Relaxed structures from a DFT study of the gas-phase reaction Ru(C2H5)Cp(CO)2 + Si(O)(OSiH3)3 → Ru(C2H4)Cp(CO)2 + Si(OH)(OSiH3)3; second reactant: a molecular model of a non-bridging oxygen, surface modeled: silica

They can include metastable forms and fragments. Learned potentials proposed many of the starting structures.

The products' complex (9 C, 19 H, 6 O, 1 Ru and 4 Si atoms, doublet), relaxed in ωB97X-D3(BJ):
39
pbc="F F F"
Ru 1.471 -1.587 1.965
C 1.443 -1.288 -0.215
H 1.957 -2.125 -0.704
H 0.37 -1.32 -0.444
C 2.082 -0.013 -0.417
H 1.566 0.919 -0.17
H 1.071 0.331 -2.336
H 3.168 0.05 -0.542
C 0.241 -1.451 3.852
H 0.122 -2.286 4.542
C -0.607 -1.155 2.726
H -1.491 -1.713 2.424
C -0.126 0.037 2.119
H -0.548 0.512 1.234
C 1.039 0.46 2.819
H 1.629 1.349 2.604
C 1.253 -0.461 3.905
H 2.052 -0.402 4.643
C 1.305 -3.412 1.611
O 1.177 -4.534 1.412
C 3.339 -1.688 1.909
O 4.484 -1.733 1.911
O 0.349 0.657 -2.898
Si -1.115 0.804 -2.21
O -1.762 -0.634 -1.845
Si -2.688 -1.401 -0.736
H -1.946 -2.58 -0.222
H -3.953 -1.847 -1.367
H -2.994 -0.494 0.402
O -2.046 1.588 -3.278
Si -1.805 2.219 -4.781
H -0.753 3.264 -4.737
H -1.411 1.153 -5.735
H -3.088 2.826 -5.213
O -1.051 1.651 -0.814
Si -0.755 3.226 -0.446
H -1.96 3.821 0.18
H -0.392 3.985 -1.669
H 0.372 3.272 0.521

The reactants' complex (9 C, 19 H, 6 O, 1 Ru and 4 Si atoms, doublet), relaxed in ωB97X-D3(BJ):
39
pbc="F F F"
Ru -0.119 -1.082 1.225
C 0.955 -2.5 2.421
H 1.829 -1.991 2.858
H 0.305 -2.766 3.269
C 1.432 -3.755 1.698
H 0.6 -4.371 1.324
H 2.077 -3.519 0.837
H 2.022 -4.391 2.381
C -1.517 -1.341 -0.557
H -1.261 -0.933 -1.534
C -1.123 -2.623 -0.052
H -0.568 -3.384 -0.598
C -1.651 -2.745 1.267
H -1.536 -3.604 1.926
C -2.316 -1.531 1.594
H -2.821 -1.313 2.535
C -2.269 -0.679 0.446
H -2.65 0.338 0.375
C 1.593 -0.845 0.412
O 2.622 -0.737 -0.06
C 0.226 0.073 2.731
O 0.403 0.738 3.632
O -0.039 1.263 0.601
Si -0.16 1.743 -0.898
O 0.488 3.243 -1.113
Si 1.356 4.128 -0.033
H 1.848 5.336 -0.743
H 2.522 3.357 0.473
H 0.513 4.55 1.115
O 0.618 0.764 -1.977
Si 1.868 1.093 -2.986
H 2.325 -0.198 -3.564
H 1.443 1.993 -4.088
H 2.999 1.721 -2.254
O -1.714 1.831 -1.435
Si -2.403 2.816 -2.549
H -3.728 2.242 -2.901
H -1.567 2.896 -3.776
H -2.6 4.183 -2.004
